Relaxed crystal structures

Bi2Nb3S6 (P63/mcm), relaxed in r2SCAN:
{"group": "P6_3/mcm", "cell": {"a": 5.777, "c": 17.4}, "sites": [["Bi", "4d", "1/3", "2/3", 0], ["Nb", "6g", 0.3262, 0, 0.25], ["S", "4e", 0, 0, 0.1585], ["S", "8h", "1/3", "2/3", 0.1619]]}

Bi2S3 (R-3m), relaxed in r2SCAN:
{"group": "R-3m", "cell": {"a": 4.035, "c": 29.055}, "sites": [["Bi", "6c", 0, 0, 0.3978], ["S", "3a", 0, 0, 0], ["S", "6c", 0, 0, 0.2199]]}

TlBiS2 (R-3m), relaxed in r2SCAN:
{"group": "R-3m", "cell": {"a": 4.121, "c": 22.289}, "sites": [["Tl", "3a", 0, 0, 0], ["Bi", "3b", 0, 0, 0.5], ["S", "6c", 0, 0, 0.2368]]}

NaBiS2 (I41/amd), relaxed in r2SCAN:
{"group": "I4_1/amd", "origin": 1, "cell": {"a": 5.657, "c": 11.689}, "sites": [["Na", "4a", 0, 0, 0], ["Bi", "4b", 0, 0, 0.5], ["S", "8e", 0, 0, 0.259]]}

NaBiS2 (Fdd2), relaxed in r2SCAN:
{"group": "Fdd2", "cell": {"a": 8.121, "b": 11.646, "c": 8.154}, "sites": [["Na", "8a", 0, 0, 0.5], ["Bi", "8a", 0, 0, 0.0181], ["S", "16b", -0.012, 0.2425, -0.0129]]}

LiBiS2 (Fdd2), relaxed in r2SCAN:
{"group": "Fdd2", "cell": {"a": 7.859, "b": 11.206, "c": 7.874}, "sites": [["Li", "8a", 0, 0, 0.5], ["Bi", "8a", 0, 0, 0.0033], ["S", "16b", -0.0013, 0.2515, -0.008]]}

TlBiS2 (P63/mmc), relaxed in r2SCAN:
{"group": "P6_3/mmc", "cell": {"a": 4.105, "c": 14.953}, "sites": [["Bi", "2a", 0, 0, 0], ["Tl", "2d", "1/3", "2/3", 0.75], ["S", "4f", "1/3", "2/3", 0.1052]]}

Bi2Se2S (R-3m), relaxed in r2SCAN:
{"group": "R-3m", "cell": {"a": 4.115, "c": 29.902}, "sites": [["Bi", "6c", 0, 0, 0.3946], ["S", "3a", 0, 0, 0], ["Se", "6c", 0, 0, 0.2195]]}

TlBiS2 (Fd-3m), relaxed in r2SCAN:
{"group": "Fd-3m", "origin": 2, "cell": {"a": 12.002}, "sites": [["Tl", "16c", 0, 0, 0], ["Bi", "16d", 0.5, 0.5, 0.5], ["S", "32e", 0.2617, 0.2617, 0.2617]]}

TlBiS2 (R-3m), relaxed in HSEsol:
{"group": "R-3m", "cell": {"a": 4.073, "c": 21.909}, "sites": [["Tl", "3a", 0, 0, 0], ["Bi", "3b", 0, 0, 0.5], ["S", "6c", 0, 0, 0.2373]]}

TlBiS2 (P63/mmc), relaxed in r2SCAN:
{"group": "P6_3/mmc", "cell": {"a": 4.112, "c": 29.799}, "sites": [["Tl", "2a", 0, 0, 0], ["Tl", "2c", "1/3", "2/3", 0.25], ["Bi", "4f", "1/3", "2/3", 0.6248], ["S", "4f", "1/3", "2/3", 0.0722], ["S", "4e", 0, 0, 0.1775]]}

TlBiS2 (C2/m), relaxed in r2SCAN:
{"group": "C2/m", "cell": {"a": 15.22, "b": 4.043, "c": 8.963, "beta": 127.58}, "sites": [["Bi", "4i", 0.8588, 0, 0.245], ["Tl", "4i", 0.8872, 0, 0.7577], ["S", "4i", 0.3527, 0, 1.0003], ["S", "4i", 0.3544, 0, 0.4492]]}
